Relaxed point defects in KZnP (P63/mmc)

Each is one defect in a periodic cell, named by the atoms that it adds and removes. Nearby atoms may have rearranged, and its site needn't be the most stable one. Unless it was free, the lattice is the bulk crystal's, which may come from another functional.

One interstitial Be atom (BeK18P18Zn18), relaxed in r2SCAN:
55
Lattice="0 0 10.1476 12.1827 0 0 6.0914 10.5506 0" pbc="T T T"
K 8.125 0.006 0.074
K 6.085 3.514 0.072
K 10.149 3.522 0.069
K 14.206 3.947 0.124
K 4.069 7.032 0.072
K 8.123 7.02 0.067
K 12.177 7.029 0.072
K 10.521 10.323 0.117
K 17.927 10.34 0.104
Zn 2.047 1.179 1.714
P 12.19 2.342 2.529
P 8.121 9.37 2.516
Zn 6.083 1.194 2.591
Zn 10.16 1.204 2.578
P 4.06 2.347 2.552
P 8.118 2.343 2.574
Zn 4.083 4.67 2.598
Zn 8.124 4.682 2.581
Zn 12.157 4.666 2.598
P 6.098 5.853 2.596
P 10.149 5.86 2.609
P 14.21 5.87 2.649
Zn 6.122 8.188 2.579
Zn 10.123 8.194 2.59
Zn 14.22 8.202 2.618
P 12.196 9.365 2.641
P 16.24 9.376 2.628
K 0.084 0.044 4.944
K 3.976 0.043 4.953
K 2.027 3.429 4.961
K 8.124 0.016 5.08
K 6.097 3.516 5.087
K 10.145 3.514 5.084
K 4.078 7.029 5.083
K 8.121 7.027 5.086
K 12.171 7.029 5.087
P 2.016 1.169 7.486
P 6.093 1.166 7.635
P 10.144 1.162 7.632
Zn 8.119 2.349 7.646
P 4.059 4.694 7.634
P 12.183 4.701 7.63
Zn 6.097 5.86 7.642
Zn 10.142 5.86 7.639
Zn 14.215 5.867 7.592
P 6.078 8.205 7.628
P 10.165 8.204 7.629
P 14.211 8.201 7.635
Zn 12.192 9.378 7.591
Zn 16.232 9.375 7.591
Zn 4.115 2.376 7.664
Zn 12.109 2.386 7.665
P 8.119 4.683 7.653
Zn 8.121 9.302 7.668
Be 2.053 1.184 9.495

One interstitial Be atom (BeK18P18Zn18, charge -4), relaxed in r2SCAN:
55
Lattice="0 0 10.1476 12.1827 0 0 6.0914 10.5506 0" pbc="T T T"
K 2.033 3.443 0.015
K 4.137 7.107 0.03
K 12.105 7.104 0.027
Be 8.138 9.451 1.003
Zn 2.04 1.002 2.135
Zn 6.238 8.324 2.204
Zn 10 8.328 2.172
P 8.119 2.364 2.542
Zn 4.089 4.68 2.528
Zn 12.153 4.68 2.522
P 6.099 5.887 2.513
P 10.137 5.885 2.533
P 14.21 5.872 2.483
Zn 14.213 8.257 2.543
P 12.172 9.392 2.531
P 16.253 9.398 2.53
Zn 6.086 1.181 2.57
Zn 10.156 1.192 2.576
P 4.06 2.344 2.567
P 12.186 2.343 2.565
Zn 8.123 4.707 2.554
P 8.119 9.371 3.18
K 2.034 3.435 4.956
K 4.131 7.097 4.952
K 12.098 7.108 4.952
K 8.122 0.009 5.057
K 6.087 3.56 5.052
K 10.172 3.559 5.056
K 0.025 0.003 5.17
K 4.025 0.011 5.171
K 8.117 7.064 5.163
P 6.101 1.204 7.525
P 10.141 1.206 7.534
Zn 8.118 2.371 7.543
P 8.122 4.704 7.546
P 2.027 1.191 7.609
Zn 4.018 2.38 7.572
Zn 12.223 2.38 7.567
P 4.057 4.72 7.559
P 12.188 4.721 7.559
Zn 6.062 5.922 7.577
Zn 10.181 5.923 7.58
Zn 14.213 5.889 7.607
P 6.101 8.234 7.603
P 10.139 8.236 7.6
P 14.215 8.228 7.592
Zn 12.17 9.357 7.578
Zn 16.255 9.36 7.583
Zn 8.112 9.392 8.591
K 8.12 0.015 10.14
K 4.399 0.206 10.066
K 11.85 0.224 10.083
K 10.161 3.546 10.133
K 6.074 3.551 10.133
K 8.127 6.693 10.094

One interstitial Be atom (BeK18P18Zn18, charge -3, atomic moments summing to 0.4 μB), relaxed in r2SCAN:
55
Lattice="0 0 10.1476 12.1827 0 0 6.0914 10.5506 0" pbc="T T T"
K 8.123 0.012 0.038
K 6.009 3.466 0.007
K 10.226 3.468 0.01
K 4.071 7.027 0.039
K 12.174 7.03 0.041
K 8.118 7.086 0.001
K 14.204 3.912 0.089
K 10.455 10.342 0.075
K 17.972 10.348 0.084
Zn 2.037 1.208 1.608
P 8.125 9.384 2.505
Zn 6.076 1.214 2.586
Zn 10.171 1.219 2.582
P 4.049 2.344 2.569
P 8.121 2.349 2.581
P 12.199 2.349 2.572
Zn 4.086 4.659 2.602
Zn 8.12 4.684 2.576
Zn 12.156 4.662 2.603
P 6.094 5.856 2.616
P 10.145 5.854 2.616
P 14.213 5.875 2.641
Zn 6.135 8.192 2.576
Zn 10.113 8.191 2.578
Zn 14.215 8.205 2.612
P 12.192 9.372 2.616
P 16.236 9.374 2.618
K 0.042 0.02 4.958
K 4.025 0.025 4.966
K 2.038 3.492 5.019
K 8.121 0.013 5.096
K 4.07 7.028 5.111
K 12.16 7.021 5.111
K 6.016 3.467 5.206
K 10.231 3.464 5.204
K 8.117 7.083 5.166
P 2.034 1.175 7.028
P 6.086 1.167 7.627
P 10.161 1.166 7.636
Zn 8.122 2.308 7.633
P 4.052 4.681 7.646
Zn 6.064 5.87 7.648
Zn 14.214 5.863 7.606
P 6.09 8.215 7.624
P 10.152 8.215 7.622
P 14.213 8.205 7.615
Zn 12.183 9.387 7.592
Zn 16.244 9.387 7.595
P 8.123 4.688 7.683
P 12.195 4.681 7.652
Zn 10.175 5.869 7.661
Zn 8.116 9.49 7.773
Zn 3.946 2.245 7.983
Zn 12.296 2.24 7.959
Be 2.045 1.257 9.172

One interstitial Be atom (BeK36P36Zn36, charge +2), relaxed in r2SCAN:
109
Lattice="-4.0609 14.0674 0 10.1523 -3.5169 10.1476 10.1523 -3.5169 -10.1476" pbc="T T T"
Be 10.151 -3.516 -7.611
Zn 8.003 -2.295 -7.612
P 10.147 -1.301 -7.613
Zn 10.154 1.213 -7.612
P 8.117 2.307 -7.613
Zn 8.145 4.657 -7.612
P 6.101 5.796 -7.611
Zn 6.095 8.065 -7.611
P 4.169 9.427 -7.611
P 8.013 9.436 -7.61
K 14.221 -3.504 -5.027
K 8.114 0.006 -5.025
K 12.196 0.009 -5.027
K 6.091 3.508 -5.048
K 10.157 3.523 -5.041
K 4.062 7.02 -5.027
K 8.124 7.023 -5.023
K 2.017 10.558 -5.026
K 10.152 -3.516 -4.728
Zn 16.246 -4.682 -2.552
P 2.04 1.179 -2.581
Zn 14.205 5.855 -2.587
P 8.119 -2.338 -2.492
P 12.192 -2.338 -2.491
P 16.252 -2.342 -2.539
Zn 6.096 -1.165 -2.525
Zn 10.154 -1.153 -2.489
Zn 14.227 -1.168 -2.525
P 6.1 1.175 -2.534
P 10.156 1.182 -2.539
P 14.219 1.174 -2.542
Zn 4.075 2.35 -2.549
Zn 12.194 2.345 -2.537
Zn 8.129 2.353 -2.533
P 4.067 4.691 -2.536
P 8.13 4.695 -2.537
P 12.184 4.687 -2.539
Zn 2.042 5.862 -2.538
Zn 6.099 5.857 -2.518
Zn 10.159 5.864 -2.535
P 2.031 8.204 -2.538
P 6.093 8.2 -2.49
P 10.158 8.207 -2.54
Zn 0.007 9.381 -2.541
Zn 4.053 9.372 -2.488
Zn 8.134 9.372 -2.487
P 0.006 11.725 -2.536
K 18.265 -3.51 -0.051
K -2.029 10.539 -0.053
K 14.202 -3.512 -0.007
K 4.069 0.012 -0.047
K 8.124 0.007 -0.002
K 12.179 0.003 -0.003
K 16.241 -0.009 -0.026
K 2.043 3.526 -0.048
K 6.106 3.525 -0.013
K 10.149 3.513 -0.024
K 14.214 3.503 -0.049
K 0.006 7.04 -0.034
K 4.061 7.033 -0.002
K 8.118 7.03 0
K 12.169 7.041 -0.05
K 2.03 10.551 -0.015
K 6.083 10.551 0.016
P 16.201 -4.666 2.538
Zn 8.101 -2.353 2.536
Zn 12.157 -2.349 2.536
Zn 16.219 -2.327 2.536
P 6.069 -1.152 2.537
P 10.133 -1.164 2.535
P 14.194 -1.176 2.537
Zn 2.14 1.235 2.536
Zn 6.11 1.181 2.536
Zn 10.147 1.179 2.536
Zn 14.199 1.154 2.537
P 8.128 2.348 2.536
P 4.098 2.379 2.536
P 12.203 2.353 2.535
Zn 4.079 4.721 2.536
Zn 8.134 4.684 2.536
Zn 12.138 4.665 2.537
P 2.028 5.844 2.537
P 6.109 5.868 2.537
P 10.171 5.878 2.537
Zn 2.008 8.211 2.536
Zn 6.074 8.208 2.536
Zn 10.122 8.209 2.537
P -0.028 9.39 2.535
P 4.036 9.37 2.537
P 8.108 9.376 2.536
Zn 0.041 11.706 2.536
K 10.144 -3.515 5.057
K 14.201 -3.51 5.08
K 8.124 0.009 5.074
K 12.179 0.002 5.075
K 6.107 3.524 5.087
K 10.146 3.511 5.097
K 4.061 7.034 5.074
K 8.117 7.03 5.072
K 2.029 10.55 5.087
P 8.118 -2.338 7.562
Zn 10.154 -1.153 7.562
P 10.156 1.182 7.611
Zn 8.13 2.353 7.607
P 8.13 4.695 7.61
Zn 6.098 5.857 7.589
P 6.093 8.199 7.564
Zn 8.134 9.372 7.561
K 10.151 -3.516 9.802

One interstitial Be atom (BeK36P36Zn36, charge -2, atomic moments summing to 0.8 μB), relaxed in r2SCAN:
109
Lattice="-4.0609 14.0674 0 10.1523 -3.5169 10.1476 10.1523 -3.5169 -10.1476" pbc="T T T"
Zn 8.142 -2.304 -7.614
P 10.165 -1.171 -7.618
Zn 10.126 1.151 -7.603
P 8.108 2.355 -7.624
Zn 8.105 4.693 -7.626
P 6.082 5.86 -7.624
Zn 6.132 8.209 -7.606
P 8.126 9.399 -7.617
K 10.255 -3.456 -5.203
K 14.131 -3.458 -5.198
K 12.188 -0.114 -5.202
K 8.126 0.005 -5.102
K 6.017 3.477 -5.06
K 10.129 3.501 -5.093
K 4.081 7.046 -5.101
K 8.115 7.026 -5.095
K 2.043 10.56 -5.102
Zn 16.25 -4.693 -2.578
P 8.132 -2.344 -2.57
P 12.19 -2.341 -2.55
P 16.254 -2.344 -2.565
Zn 6.103 -1.173 -2.587
Zn 10.159 -1.175 -2.574
Zn 14.224 -1.174 -2.574
P 6.089 1.171 -2.571
P 10.151 1.167 -2.564
P 14.213 1.172 -2.567
Zn 8.109 2.335 -2.564
Zn 12.18 2.333 -2.583
P 4.051 4.695 -2.576
P 8.11 4.688 -2.556
P 12.173 4.683 -2.564
Zn 2.031 5.884 -2.59
Zn 6.073 5.858 -2.567
Zn 10.143 5.857 -2.573
Zn 14.202 5.862 -2.593
P 2.035 8.227 -2.563
P 6.098 8.211 -2.563
P 10.15 8.204 -2.567
Zn 0.004 9.408 -2.559
Zn 4.074 9.385 -2.579
Zn 8.126 9.382 -2.575
P 0.007 11.738 -2.57
Zn 3.989 2.309 -2.406
Be 2.012 1.188 -0.992
K 14.227 -3.51 -0.05
K 18.371 -3.562 -0.035
K 10.16 -3.506 -0.045
K 4.386 -0.185 0.039
K 8.138 0.016 -0.024
K 12.189 -0.002 -0.046
K 16.265 0.007 -0.04
K 6.007 3.469 -0.027
K 10.139 3.527 -0.034
K 14.214 3.501 -0.022
K 2.033 3.914 0.044
K 15.911 6.841 0.041
K 4.08 7.048 -0.018
K 8.114 7.02 -0.04
K 12.165 7.045 -0.025
K -0.026 7.069 -0.01
K 2.027 10.529 -0.014
K -2.03 10.655 -0.023
Zn 2.03 1.179 1.564
P 16.236 -4.685 2.496
Zn 8.121 -2.336 2.504
Zn 12.184 -2.341 2.497
Zn 16.242 -2.341 2.484
P 10.158 -1.167 2.458
P 14.21 -1.168 2.456
Zn 6.087 1.206 2.545
Zn 10.153 1.179 2.497
Zn 14.218 1.171 2.495
P 4.061 2.341 2.526
P 12.186 2.347 2.488
P 8.139 2.355 2.522
Zn 4.092 4.663 2.543
Zn 8.123 4.699 2.506
Zn 12.186 4.696 2.523
P 6.105 5.878 2.526
P 10.155 5.871 2.507
Zn 2.022 8.198 2.54
Zn 6.096 8.212 2.494
Zn 10.149 8.215 2.491
P -0.003 9.369 2.53
P 4.06 9.38 2.487
P 8.12 9.384 2.457
Zn -0.037 11.72 2.54
P 6.104 -1.176 2.592
P 2.037 5.87 2.605
P 14.206 5.862 2.596
K 14.262 -3.532 5.016
K 12.182 0.058 5.022
K 4.069 7.019 5.048
K 6.042 10.535 5.019
K 2.013 10.562 5.044
K 8.189 -0.029 5.091
K 6.116 3.521 5.061
K 10.144 3.543 5.052
K 8.13 7.124 5.089
P 12.187 -2.347 7.044
P 8.122 -2.346 7.569
P 10.163 1.182 7.572
Zn 8.144 2.348 7.59
P 8.125 4.703 7.592
Zn 6.092 5.882 7.584
P 6.082 8.215 7.572
Zn 8.118 9.457 7.739
Zn 10.228 -1.21 7.76

One interstitial Be atom (BeK36P36Zn36, charge -1, atomic moments summing to 0.4 μB), relaxed in r2SCAN:
109
Lattice="-4.0609 14.0674 0 10.1523 -3.5169 10.1476 10.1523 -3.5169 -10.1476" pbc="T T T"
Zn 8.134 -2.299 -7.661
P 10.164 -1.162 -7.681
P 6.079 5.862 -7.651
Zn 6.13 8.212 -7.667
P 8.131 9.406 -7.716
Zn 10.123 1.161 -7.623
P 8.111 2.363 -7.644
Zn 8.105 4.699 -7.641
K 10.262 -3.45 -5.248
K 14.113 -3.462 -5.222
K 12.181 -0.11 -5.217
K 8.14 0.003 -5.134
K 6.039 3.492 -5.081
K 10.129 3.509 -5.106
K 8.106 7.038 -5.124
K 4.087 7.071 -5.143
K 2.055 10.556 -5.142
Zn 16.228 -4.678 -2.587
P 8.138 -2.35 -2.59
P 12.183 -2.344 -2.562
P 16.242 -2.343 -2.575
Zn 6.125 -1.169 -2.621
Zn 10.16 -1.169 -2.585
Zn 14.213 -1.176 -2.584
P 6.088 1.166 -2.604
P 10.152 1.171 -2.573
P 14.215 1.167 -2.571
Zn 8.112 2.337 -2.577
Zn 12.184 2.329 -2.581
P 4.055 4.7 -2.615
P 8.115 4.688 -2.567
P 12.17 4.68 -2.574
Zn 2.045 5.886 -2.625
Zn 6.082 5.862 -2.582
Zn 10.143 5.864 -2.574
Zn 14.185 5.852 -2.602
P 2.03 8.222 -2.588
P 6.096 8.213 -2.58
P 10.144 8.211 -2.583
Zn -0.001 9.388 -2.59
Zn 4.076 9.382 -2.601
Zn 8.12 9.384 -2.583
P 0.011 11.731 -2.598
Zn 4.022 2.327 -2.342
Be 2.242 1.345 -0.882
K 10.167 -3.502 -0.038
K 14.209 -3.506 -0.04
K 18.3 -3.527 -0.032
K 4.428 -0.219 0.039
K 8.16 0.015 -0.032
K 12.188 -0.01 -0.038
K 16.247 -0.004 -0.037
K 6.02 3.479 -0.023
K 10.137 3.523 -0.041
K 14.205 3.497 -0.031
K 2.028 3.996 0.048
K 15.984 6.881 -0.009
K 8.114 7.027 -0.042
K 12.159 7.048 -0.031
K -0.031 7.073 -0.022
K 4.095 7.066 -0.031
K 2.043 10.524 -0.034
K -2.035 10.575 -0.031
Zn 2.07 1.23 1.578
P 16.231 -4.678 2.489
Zn 8.119 -2.337 2.496
Zn 12.183 -2.336 2.504
Zn 16.243 -2.335 2.486
P 10.154 -1.166 2.481
P 14.212 -1.168 2.467
Zn 6.097 1.213 2.53
Zn 10.163 1.178 2.495
Zn 14.211 1.172 2.492
P 8.146 2.353 2.503
P 12.187 2.356 2.485
Zn 4.094 4.674 2.538
Zn 8.122 4.694 2.489
Zn 12.19 4.704 2.494
P 6.105 5.88 2.506
P 10.154 5.868 2.485
P 14.216 5.871 2.526
Zn 2.02 8.204 2.523
Zn 6.096 8.216 2.491
Zn 10.147 8.216 2.493
P -0.004 9.375 2.507
P 4.059 9.38 2.474
P 8.122 9.389 2.485
Zn -0.034 11.721 2.51
P 6.105 -1.171 2.576
P 4.076 2.356 2.554
P 2.033 5.878 2.601
K 14.245 -3.486 5.013
K 8.118 0.01 5.022
K 12.211 0.02 5.019
K 6.105 3.513 5.035
K 10.154 3.531 5.012
K 4.06 7.011 5.029
K 8.129 7.036 5.009
K 6.048 10.535 4.963
K 1.994 10.562 5.021
P 12.138 -2.376 7.22
P 8.099 -2.352 7.56
Zn 10.115 -1.172 7.579
P 10.16 1.18 7.56
Zn 8.122 2.339 7.567
P 8.129 4.689 7.566
Zn 6.094 5.849 7.567
P 6.07 8.192 7.551
Zn 8.107 9.33 7.551

One interstitial Be atom (BeK36P36Zn36, charge +1, atomic moments summing to 0.4 μB), relaxed in r2SCAN:
109
Lattice="-4.0609 14.0674 0 10.1523 -3.5169 10.1476 10.1523 -3.5169 -10.1476" pbc="T T T"
Zn 8.034 -2.3 -7.612
P 10.149 -1.269 -7.6
Zn 10.151 1.18 -7.644
P 8.119 2.31 -7.614
Zn 8.14 4.658 -7.607
P 6.097 5.813 -7.609
Zn 6.087 8.096 -7.612
P 8.034 9.421 -7.586
Be 6.092 10.546 -7.593
K 6.092 3.512 -5.051
K 10.149 3.497 -5.058
K 14.214 -3.516 -5.035
K 8.122 0 -5.031
K 12.184 0.004 -5.034
K 4.064 7.035 -5.032
K 8.12 7.029 -5.03
K 2.032 10.551 -5.034
K 6.088 10.549 -4.706
Zn 16.247 -4.684 -2.552
P 2.039 1.177 -2.597
P 12.182 4.687 -2.555
Zn 14.202 5.856 -2.598
P 0.007 11.722 -2.553
P 8.116 -2.338 -2.469
P 12.193 -2.338 -2.469
P 16.252 -2.343 -2.539
Zn 6.094 -1.165 -2.522
Zn 10.153 -1.154 -2.476
Zn 14.227 -1.169 -2.521
P 6.098 1.175 -2.53
P 10.156 1.181 -2.523
P 14.219 1.173 -2.545
Zn 4.074 2.348 -2.548
Zn 12.194 2.345 -2.539
Zn 8.128 2.351 -2.523
P 4.066 4.69 -2.534
P 8.127 4.692 -2.532
Zn 2.041 5.861 -2.537
Zn 6.096 5.858 -2.507
Zn 10.155 5.86 -2.537
P 2.031 8.203 -2.525
P 6.091 8.199 -2.465
P 10.156 8.205 -2.524
Zn 0.008 9.379 -2.539
Zn 4.051 9.374 -2.471
Zn 8.134 9.37 -2.474
K 14.215 -3.516 0.004
K 18.273 -3.513 -0.047
K 4.056 0.006 -0.038
K 8.115 0.009 0.01
K 12.183 0.006 0.005
K 16.244 -0.002 -0.02
K 2.038 3.513 -0.04
K 6.101 3.521 -0.004
K 10.164 3.522 -0.01
K 14.214 3.513 -0.045
K 0.002 7.023 -0.019
K 4.046 7.029 0.011
K 8.118 7.023 0.009
K 12.177 7.036 -0.043
K -2.031 10.541 -0.044
K 2.006 10.554 0.005
K 6.077 10.553 0.032
P 16.214 -4.673 2.54
Zn 8.093 -2.348 2.539
Zn 12.159 -2.347 2.535
Zn 16.228 -2.329 2.538
P 6.064 -1.16 2.54
P 10.133 -1.165 2.535
P 14.199 -1.176 2.538
Zn 2.113 1.22 2.548
Zn 6.106 1.171 2.537
Zn 10.151 1.181 2.537
Zn 14.197 1.16 2.54
P 8.125 2.349 2.537
P 4.086 2.367 2.536
P 12.2 2.355 2.535
Zn 4.065 4.715 2.539
Zn 8.136 4.688 2.538
Zn 12.164 4.681 2.534
P 2.022 5.845 2.54
P 6.102 5.861 2.538
P 10.171 5.872 2.54
P 14.292 5.902 2.497
Zn 2.001 8.207 2.54
Zn 6.071 8.205 2.536
Zn 10.128 8.201 2.54
P -0.031 9.389 2.543
P 4.036 9.37 2.535
P 8.111 9.375 2.537
Zn 0 11.72 2.501
K 6.078 10.553 5.042
K 14.211 -3.513 5.072
K 8.121 0.014 5.066
K 12.184 0.003 5.069
K 6.104 3.522 5.079
K 10.163 3.523 5.082
K 4.056 7.033 5.065
K 8.12 7.026 5.066
K 2 10.554 5.066
P 8.117 -2.339 7.541
P 6.092 8.199 7.547
Zn 8.134 9.37 7.549
Zn 10.154 -1.155 7.55
P 10.156 1.181 7.594
Zn 8.13 2.353 7.599
P 8.131 4.694 7.608
Zn 6.1 5.857 7.587
K 10.151 -3.516 9.798
